Relaxed structures: P63/mmc Sr(0001) on Fd-3m TiW(111) [bcc (111)]

1 cell of Sr(0001) on 1 of TiW(111), with [1-210] along [10-1]; the film is strained by +4.9% and +4.9% in the plane and −2.0% along its normal. The learned potential PET-MAD placed the film on the substrate, for up to three pairs of terminations. DFT then relaxed up to 6 Å on each side of the interface, with the rest of the substrate held and the rest of the film rigid, and the same atoms of each slab alone.

The interface (Sr4Ti8W8), relaxed in r2SCAN+rVV10:
20
Lattice="4.4839 0 0 -2.2419 3.8831 0 0 0 40.32" pbc="T T F"
Ti -0.005 2.585 7.235
Ti 2.243 3.88 8.1
W 2.246 1.294 8.852
W -0.001 2.588 9.811
Ti 2.24 3.882 10.753
Ti 2.242 1.294 11.662
W 0 2.589 12.56
W 0 0 13.475
Ti 2.242 1.294 14.391
Ti 0 2.589 15.306
W 4.479 0.004 16.247
W 2.239 1.297 17.131
Ti -0.016 2.6 18.025
Ti 4.471 0.009 19.115
W 2.238 1.299 19.874
W 0.006 2.588 20.495
Sr 0.003 0.001 22.603
Sr -0.005 2.6 26.201
Sr 0.003 0.007 29.621
Sr 0.015 2.591 33.005

The strained slab of P63/mmc Sr(0001) alone (Sr4), relaxed in r2SCAN+rVV10:
4
Lattice="4.4839 0 0 -2.2419 3.8831 0 0 0 24" pbc="T T F"
Sr 2.251 3.866 6.889
Sr 0.007 2.585 10.272
Sr 2.24 3.879 13.727
Sr 0.01 2.58 17.11

The interface (Sr4Ti8W8), relaxed in r2SCAN+rVV10:
20
Lattice="4.4839 0 0 -2.2419 3.8831 0 0 0 40.32" pbc="T T F"
Ti -2.238 3.881 7.276
W 2.247 1.287 8.273
W 0.003 2.584 8.968
Ti 0 0 9.943
Ti 2.242 1.294 10.886
W -0.001 2.588 11.78
W 0 0 12.688
Ti 2.242 1.294 13.604
Ti 0 2.589 14.519
W 0 0 15.434
W 2.246 1.293 16.349
Ti 0.005 2.588 17.27
Ti 4.474 0.009 18.159
W 2.235 1.302 19.184
W -0.004 2.595 19.922
Ti -0.001 0.005 20.739
Sr 2.25 1.298 22.813
Sr 0.018 0.013 26.265
Sr 2.26 1.313 29.67
Sr 0.03 0.013 33.054

The interface (Sr4Ti8W8), relaxed in r2SCAN+rVV10:
20
Lattice="4.4839 0 0 -2.2419 3.8831 0 0 0 40.32" pbc="T T F"
W 2.242 3.878 7.272
W 2.245 1.29 7.982
Ti 0.002 2.585 8.669
Ti 2.242 3.882 9.745
W 2.241 1.292 10.639
W -0.001 2.588 11.544
Ti 0 0 12.45
Ti 2.242 1.294 13.366
W 0 2.589 14.281
W 0 0 15.196
Ti 2.237 1.298 16.112
Ti -0.02 2.6 17.022
W 4.471 0.005 17.92
W 2.234 1.296 18.911
Ti -0.021 2.599 19.745
Ti 4.456 0.006 20.458
Sr 2.223 1.295 22.669
Sr 2.231 3.871 26.205
Sr 2.232 1.274 29.622
Sr 2.244 3.858 33.005
